Relaxed structures: F-43m CdSe(110) on Immm LiC(011)

3 cells of CdSe(110) on 6 of LiC(011), with [1-1-2] along [01-1]; the film is strained by +1.5% and −4.1% in the plane and +1.6% along its normal. The learned potential PET-MAD placed the film on the substrate, for up to three pairs of terminations. DFT then relaxed up to 6 Å on each side of the interface, with the rest of the substrate held and the rest of the film rigid, and the same atoms of each slab alone.

The interface (72 C, 33 Cd, 72 Li and 33 Se atoms), relaxed in r2SCAN+rVV10:
210
Lattice="0 7.1802 0 -10.7454 0 0 0 0 57.6" pbc="T T F"
Li -7.164 1.251 6.906
Li -3.582 1.251 6.906
Li -0.001 1.251 6.906
Li -8.955 4.841 6.906
Li -5.373 4.841 6.906
Li -1.792 4.841 6.906
C -7.165 3.341 7.285
C -3.583 3.341 7.285
C -0.001 3.341 7.285
C -8.956 6.931 7.285
C -5.374 6.931 7.285
C -1.792 6.931 7.285
C -8.954 0.633 8.168
C -5.372 0.633 8.168
C -1.79 0.633 8.168
C -7.163 4.223 8.168
C -3.581 4.223 8.168
C 0.001 4.223 8.168
Li -8.951 2.765 8.647
Li -5.369 2.765 8.647
Li -1.788 2.765 8.647
Li -10.742 6.355 8.647
Li -7.16 6.355 8.647
Li -3.579 6.355 8.647
Li -8.956 0.87 10.359
Li -5.374 0.87 10.359
Li -1.793 0.87 10.359
Li -7.165 4.46 10.359
Li -3.583 4.46 10.359
Li -0.002 4.46 10.359
C -8.958 3.019 10.838
C -5.377 3.019 10.838
C -1.795 3.019 10.838
C -7.167 6.609 10.838
C -3.586 6.609 10.838
C -0.004 6.609 10.838
C -7.164 0.268 11.762
C -3.582 0.268 11.762
C 0 0.268 11.762
C -8.954 3.858 11.762
C -5.373 3.858 11.762
C -1.791 3.858 11.762
Li -7.164 2.406 12.229
Li -3.582 2.406 12.229
Li 0 2.406 12.229
Li -8.954 5.997 12.229
Li -5.373 5.997 12.229
Li -1.791 5.997 12.229
Li -7.164 0.515 13.937
Li -3.582 0.515 13.937
Li 0 0.515 13.937
Li -8.954 4.105 13.937
Li -5.373 4.105 13.937
Li -1.791 4.105 13.937
C -7.164 2.654 14.404
C -3.582 2.654 14.404
C 0 2.654 14.404
C -8.954 6.244 14.404
C -5.373 6.244 14.404
C -1.791 6.244 14.404
C -7.164 3.493 15.333
C -3.582 3.493 15.333
C 0 3.493 15.333
C -8.954 7.083 15.333
C -5.373 7.083 15.333
C -1.791 7.083 15.333
Li -8.954 2.041 15.8
Li -5.373 2.041 15.8
Li -1.791 2.041 15.8
Li -7.164 5.631 15.8
Li -3.582 5.631 15.8
Li 0 5.631 15.8
Li -8.954 0.149 17.509
Li -5.373 0.149 17.509
Li -1.791 0.149 17.509
Li -7.164 3.74 17.509
Li -3.582 3.74 17.509
Li 0 3.74 17.509
C -8.954 2.288 17.976
C -5.373 2.288 17.976
C -1.791 2.288 17.976
C -7.164 5.878 17.976
C -3.582 5.878 17.976
C 0 5.878 17.976
C -8.954 3.127 18.905
C -5.373 3.127 18.905
C -1.791 3.127 18.905
C -7.164 6.718 18.905
C -3.582 6.718 18.905
C 0 6.718 18.905
Li -7.164 1.676 19.372
Li -3.582 1.676 19.372
Li 0 1.676 19.372
Li -8.954 5.266 19.372
Li -5.373 5.266 19.372
Li -1.791 5.266 19.372
Li -8.954 3.374 21.08
Li -5.373 3.374 21.08
Li -1.791 3.374 21.08
Li -7.164 6.965 21.08
Li -3.582 6.965 21.08
Li 0 6.965 21.08
C -7.164 1.923 21.547
C -3.582 1.923 21.547
C 0 1.923 21.547
C -8.954 5.513 21.547
C -5.373 5.513 21.547
C -1.791 5.513 21.547
C -0.052 2.818 22.415
C -1.761 6.412 22.417
C -3.596 2.709 22.52
C -7.099 2.773 22.458
C -8.935 6.328 22.492
C -5.41 6.32 22.507
Li -8.966 1.297 22.941
Li -1.789 1.372 22.93
Li -0.007 4.928 22.891
Li -5.389 1.275 23.015
Li -7.129 4.861 23.019
Li -3.564 4.92 23.053
Li -0.212 3.1 24.509
Li -1.582 6.716 24.529
Li -7.091 2.788 24.591
Li -3.628 2.756 24.71
Li -8.828 6.34 24.661
Li -5.464 6.367 24.861
C -8.578 1.15 25.086
C -9.14 2.259 25.105
C -0.112 5.098 25.068
C -1.711 1.705 25.222
C -3.873 4.718 25.325
C -7.181 4.913 25.296
C -3.342 5.843 25.266
C -5.404 1.53 25.536
C -10.665 6.061 25.84
Li -9.283 4.056 26.159
Li -3.137 0.478 26.328
C -1.632 2.35 26.294
Li -10.429 0.875 26.359
C -7.503 5.322 26.436
Li -5.399 3.769 26.464
Li -1.858 4.842 26.579
C -5.273 1.029 26.677
Li -7.499 0.573 26.792
Se -9.1 2.255 28.456
Se -2.046 6.863 28.544
Cd -1.078 2.158 28.571
Cd -7.856 4.683 28.682
Cd -4.717 7.159 28.659
Se -5.261 4.585 28.772
Cd -8.298 1.209 30.743
Cd -1.054 5.85 30.747
Se -9.13 5.866 30.667
Se -5.639 1.069 30.848
Se -1.877 3.344 30.761
Cd -4.51 3.441 30.956
Cd -8.22 4.754 32.899
Cd -0.995 2.242 32.997
Se -9.115 2.271 32.994
Se -5.574 4.634 33.027
Se -1.96 6.975 32.954
Cd -4.608 7.068 32.962
Se -5.532 1.022 35.159
Cd -8.179 1.085 35.159
Se -1.95 3.415 35.159
Cd -4.597 3.478 35.159
Se -9.114 5.809 35.159
Cd -1.015 5.871 35.159
Se -9.114 2.219 37.354
Cd -1.015 2.281 37.354
Se -5.532 4.612 37.354
Cd -8.179 4.675 37.354
Se -1.95 7.005 37.354
Cd -4.597 7.068 37.354
Se -5.532 1.022 39.548
Cd -8.179 1.085 39.548
Se -1.95 3.415 39.548
Cd -4.597 3.478 39.548
Se -9.114 5.809 39.548
Cd -1.015 5.871 39.548
Se -9.114 2.219 41.743
Cd -1.015 2.281 41.743
Se -5.532 4.612 41.743
Cd -8.179 4.675 41.743
Se -1.95 7.005 41.743
Cd -4.597 7.068 41.743
Se -5.532 1.022 43.937
Cd -8.179 1.085 43.937
Se -1.95 3.415 43.937
Cd -4.597 3.478 43.937
Se -9.114 5.809 43.937
Cd -1.015 5.871 43.937
Cd -0.97 2.258 46.076
Cd -8.134 4.651 46.076
Cd -4.552 7.045 46.076
Se -9.075 2.191 46.166
Se -5.493 4.584 46.166
Se -1.911 6.978 46.166
Se -5.527 1.008 48.256
Se -1.946 3.401 48.256
Se -9.109 5.794 48.256
Cd -8.183 1.069 48.435
Cd -4.601 3.462 48.435
Cd -1.019 5.856 48.435
Cd -0.686 1.928 49.97
Cd -7.85 4.322 49.97
Cd -4.268 6.715 49.97
Se -8.973 2.11 50.703
Se -5.391 4.503 50.703
Se -1.81 6.896 50.703

The strained slab of F-43m CdSe(110) alone (33 Cd and 33 Se atoms), relaxed in r2SCAN+rVV10:
66
Lattice="0 7.1802 0 -10.7454 0 0 0 0 35.84" pbc="T T F"
Se -8.971 2.111 6.766
Se -5.389 4.505 6.767
Se -1.807 6.899 6.766
Cd -0.683 1.928 7.504
Cd -7.847 4.321 7.503
Cd -4.266 6.714 7.503
Cd -8.18 1.074 9.035
Cd -4.599 3.468 9.036
Cd -1.017 5.861 9.035
Se -5.527 1.012 9.213
Se -1.945 3.406 9.214
Se -9.109 5.8 9.213
Se -9.076 2.194 11.304
Se -5.495 4.588 11.304
Se -1.913 6.981 11.304
Cd -0.971 2.259 11.39
Cd -8.135 4.652 11.39
Cd -4.553 7.046 11.39
Se -5.532 1.024 13.53
Cd -8.178 1.087 13.53
Se -1.95 3.417 13.53
Cd -4.596 3.48 13.53
Se -9.113 5.811 13.53
Cd -1.015 5.873 13.53
Se -9.113 2.221 15.725
Cd -1.015 2.283 15.725
Se -5.532 4.614 15.725
Cd -8.178 4.677 15.725
Se -1.95 7.008 15.725
Cd -4.596 7.07 15.725
Se -5.532 1.024 17.919
Cd -8.178 1.087 17.919
Se -1.95 3.417 17.919
Cd -4.596 3.48 17.919
Se -9.113 5.811 17.919
Cd -1.015 5.873 17.919
Se -9.113 2.221 20.114
Cd -1.015 2.283 20.114
Se -5.532 4.614 20.114
Cd -8.178 4.677 20.114
Se -1.95 7.008 20.114
Cd -4.596 7.07 20.114
Se -5.532 1.024 22.308
Cd -8.178 1.087 22.308
Se -1.95 3.417 22.308
Cd -4.596 3.48 22.308
Se -9.113 5.811 22.308
Cd -1.015 5.873 22.308
Cd -0.97 2.26 24.447
Cd -8.133 4.653 24.447
Cd -4.552 7.047 24.447
Se -9.074 2.193 24.537
Se -5.492 4.586 24.537
Se -1.911 6.98 24.537
Se -5.527 1.01 26.627
Se -1.945 3.403 26.627
Se -9.109 5.796 26.627
Cd -8.182 1.071 26.806
Cd -4.6 3.464 26.806
Cd -1.019 5.858 26.806
Cd -0.686 1.93 28.341
Cd -7.849 4.324 28.341
Cd -4.267 6.717 28.341
Se -8.973 2.112 29.074
Se -5.391 4.505 29.074
Se -1.809 6.899 29.074
